Relaxed crystal structures

La2Pt8As (P4/mmm), relaxed in r2SCAN:
{"group": "P4/mmm", "cell": {"a": 4.133, "c": 11.803}, "sites": [["As", "1a", 0, 0, 0], ["La", "2g", 0, 0, 0.3209], ["Pt", "2e", 0, 0.5, 0.5], ["Pt", "2h", 0.5, 0.5, 0.3132], ["Pt", "4i", 0, 0.5, 0.1278]]}

La4Pt3Zn (Pmm2), relaxed in r2SCAN:
{"group": "Pmm2", "cell": {"a": 4.015, "b": 4.556, "c": 11.306}, "sites": [["La", "1a", 0, 0, 0], ["La", "1b", 0, 0.5, 0.2817], ["La", "1c", 0.5, 0, 0.5039], ["La", "1d", 0.5, 0.5, 0.766], ["Pt", "1a", 0, 0, 0.7298], ["Pt", "1b", 0, 0.5, 0.5456], ["Pt", "1c", 0.5, 0, 0.2104], ["Zn", "1d", 0.5, 0.5, 0.0678]]}

La2PtGa (Amm2), relaxed in r2SCAN:
{"group": "Amm2", "cell": {"a": 4.39, "b": 4.257, "c": 11.347}, "sites": [["La", "2a", 0, 0, 0.139], ["La", "2b", 0.5, 0, 0.8612], ["Pt", "2a", 0, 0, 0.4192], ["Ga", "2b", 0.5, 0, 0.5678]]}
